Relaxed structures: Fm-3m Al(110) on Fm-3m Ba2MgWO6(110)

4 cells of Al(110) on 1 of Ba2MgWO6(110), with [1-10] along [1-10]; the film is strained by +1.5% and +1.5% in the plane and −0.9% along its normal. The learned potential PET-MAD placed the film on the substrate, for up to three pairs of terminations. DFT then relaxed up to 6 Å on each side of the interface, with the rest of the substrate held and the rest of the film rigid, and the same atoms of each slab alone.

The interface (Al36Ba14Mg7O42W7), relaxed in r2SCAN+rVV10:
106
Lattice="5.7104 0 0 0 8.0757 0 0 0 46.08" pbc="T T F"
O 1.409 4.038 6.847
O 4.299 4.038 6.847
W 5.709 4.04 7.95
O 5.707 2.029 8.097
Ba 2.855 2.199 8.132
Ba 2.856 5.879 8.134
O 5.709 6.047 8.094
Mg 5.709 0.002 8.423
O 1.367 4.038 9.504
O 4.342 4.039 9.502
O 1.541 8.074 9.573
O 4.168 8.073 9.572
Ba 0.001 2.101 10.944
Ba 0 5.977 10.946
W 2.856 0.001 11.004
O 2.855 1.92 10.984
Mg 2.855 4.038 10.96
O 2.853 6.156 10.987
O 1.49 0 12.341
O 4.22 0 12.341
O 1.365 4.038 12.467
O 4.346 4.038 12.467
Mg 0 0 13.832
Ba 2.855 2.019 13.832
O 0 2.108 13.832
W 0 4.038 13.832
O 0 5.968 13.832
Ba 2.855 6.057 13.832
O 1.365 4.038 15.197
O 4.346 4.038 15.197
O 1.49 0 15.322
O 4.22 0 15.322
W 2.855 0 16.687
O 2.855 1.93 16.687
Ba 0 2.019 16.687
Mg 2.855 4.038 16.687
Ba 0 6.057 16.687
O 2.855 6.146 16.687
O 1.49 0 18.052
O 4.22 0 18.052
O 1.365 4.038 18.177
O 4.346 4.038 18.177
Mg 0 0 19.542
Ba 2.855 2.019 19.542
O 0 2.108 19.542
W 0 4.038 19.542
O 0 5.968 19.542
Ba 2.855 6.057 19.542
O 1.365 4.038 20.907
O 4.346 4.038 20.907
O 1.487 0 21.068
O 4.224 0 21.068
W 2.856 0 22.434
O 2.856 1.921 22.416
Ba 0.001 2.012 22.383
Mg 2.856 4.038 22.392
Ba 0.001 6.065 22.383
O 2.855 6.155 22.416
O 1.513 0.001 23.826
O 4.198 0 23.826
O 1.391 4.038 23.847
O 4.321 4.038 23.847
O 0.001 2.113 25.141
O 0.001 5.964 25.141
Mg 0.001 0.001 25.183
W 0.001 4.038 25.155
Ba 2.856 2.06 25.343
Ba 2.856 6.017 25.343
O 1.369 4.038 26.529
O 4.344 4.039 26.529
Al 1.412 0.001 28.131
Al 4.303 0.001 28.13
Al 1.433 4.039 28.3
Al 4.283 4.038 28.3
Al 0.003 2.025 29.515
Al 2.858 2.019 29.482
Al 0.003 6.053 29.515
Al 2.859 6.059 29.482
Al 1.436 0.001 30.937
Al 4.281 0.002 30.937
Al 1.436 4.039 31.059
Al 4.281 4.039 31.059
Al 0.003 1.994 32.378
Al 2.858 1.994 32.379
Al 0.003 6.084 32.378
Al 2.859 6.084 32.379
Al 1.431 0.001 33.846
Al 4.286 0.001 33.846
Al 1.431 4.039 33.846
Al 4.286 4.039 33.846
Al 0.003 2.018 35.267
Al 2.858 2.018 35.267
Al 0.003 6.056 35.267
Al 2.858 6.056 35.267
Al 1.431 0 36.617
Al 4.286 0 36.617
Al 1.431 4.038 36.617
Al 4.286 4.038 36.617
Al 0.001 2.019 38.084
Al 2.856 2.019 38.084
Al 0.001 6.057 38.084
Al 2.856 6.057 38.084
Al 1.429 4.036 39.363
Al 4.284 4.036 39.363
Al 1.429 8.074 39.363
Al 4.284 8.074 39.363

The strained slab of Fm-3m Al(110) alone (Al36), relaxed in r2SCAN+rVV10:
36
Lattice="5.7104 0 0 0 8.0757 0 0 0 25.6" pbc="T T F"
Al 1.432 0.003 7.139
Al 4.287 0.003 7.139
Al 1.432 4.041 7.139
Al 4.287 4.041 7.139
Al 0.005 2.022 8.419
Al 2.86 2.022 8.419
Al 0.005 6.06 8.419
Al 2.86 6.06 8.419
Al 1.433 0.003 9.91
Al 4.288 0.003 9.91
Al 1.433 4.041 9.91
Al 4.288 4.041 9.91
Al 0.005 2.022 11.302
Al 2.86 2.022 11.302
Al 0.005 6.06 11.302
Al 2.86 6.06 11.302
Al 1.433 0.003 12.794
Al 4.288 0.003 12.794
Al 1.433 4.041 12.794
Al 4.288 4.041 12.794
Al 0.005 2.021 14.215
Al 2.861 2.021 14.215
Al 0.005 6.058 14.215
Al 2.861 6.058 14.215
Al 1.433 0.002 15.565
Al 4.288 0.002 15.565
Al 1.433 4.04 15.565
Al 4.288 4.04 15.565
Al 0.003 2.022 17.032
Al 2.858 2.022 17.032
Al 0.003 6.059 17.032
Al 2.858 6.059 17.032
Al 1.431 0.001 18.311
Al 4.286 0.001 18.311
Al 1.431 4.038 18.311
Al 4.286 4.038 18.311
